Relaxed point defects in Zr5Ga2C3 (R-3m)

Each is one defect in a periodic cell, named by the atoms that it adds and removes. Nearby atoms may have rearranged, and its site needn't be the most stable one. Unless it was free, the lattice is the bulk crystal's, which may come from another functional.

One interstitial Ga atom (C21Ga15Zr35), relaxed in r2SCAN with the lattice free:
71
Lattice="-8.3589 -2.898 -0.0014 6.687 -5.7958 -0.0004 25.0783 -4.8264 16.8787" pbc="T T T"
C -1.622 -6.723 1.374
C 1.728 -6.739 1.419
C 5.069 -6.745 1.385
C -3.288 -3.821 1.377
C 0.054 -3.829 1.383
C 3.392 -3.836 1.376
C 1.744 -0.925 1.367
Zr 5.06 -4.817 2.533
Zr 3.415 -7.698 2.607
Zr 6.787 -7.677 2.553
Zr -1.633 -4.784 2.597
Zr 1.718 -4.795 2.567
Zr 8.373 -4.783 2.565
Zr 3.412 -1.907 2.585
Ga 8.454 -8.811 4.889
Ga 5.589 -8.667 4.892
Ga 11.618 -6.589 4.899
Ga 9.181 -6.131 4.895
Ga 6.474 -5.833 4.892
Ga 3.372 -5.582 4.891
Ga 5.325 -3.27 4.894
Ga 8.438 -2.843 4.891
Zr 6.792 -7.667 7.216
Zr 10.101 -7.707 7.183
Zr 13.414 -7.678 7.167
Zr 16.765 -7.691 7.199
Zr 5.062 -4.816 7.242
Zr 8.367 -4.773 7.205
Zr 11.775 -4.785 7.151
C 10.082 -3.833 8.424
C 10.081 -9.632 8.476
C 13.423 -9.621 8.479
C 8.427 -6.718 8.486
C 11.758 -6.717 8.467
C 15.105 -6.72 8.462
C 13.432 -3.84 8.466
Zr 18.434 -8.674 9.72
Zr 11.758 -8.649 9.722
Zr 15.096 -8.648 9.713
Zr 6.744 -5.761 9.748
Zr 10.094 -5.752 9.7
Zr 13.429 -5.764 9.706
Zr 16.782 -5.761 9.729
Ga 18.449 -10.592 11.978
Ga 15.136 -10.55 11.978
Ga 13.446 -7.678 11.98
Ga 16.77 -7.71 11.981
Ga 20.071 -7.689 11.983
Ga 15.098 -4.833 11.985
Ga 18.45 -4.777 11.981
Zr 20.119 -11.557 14.265
Zr 15.103 -8.656 14.264
Zr 18.448 -8.658 14.261
Zr 21.792 -8.656 14.252
Zr 25.136 -8.655 14.266
Zr 16.775 -5.759 14.26
Zr 20.116 -5.759 14.264
C 21.791 -12.52 15.44
C 20.12 -9.622 15.436
C 23.462 -9.623 15.436
C 26.805 -9.624 15.444
C 18.447 -6.725 15.439
C 21.789 -6.727 15.437
C 25.132 -6.725 15.441
Zr 16.777 -7.69 16.844
Zr 21.789 -10.583 16.855
Zr 25.126 -10.584 16.86
Zr 28.471 -10.599 16.857
Zr 20.124 -7.69 16.866
Zr 23.462 -7.695 16.864
Zr 26.813 -7.691 16.856
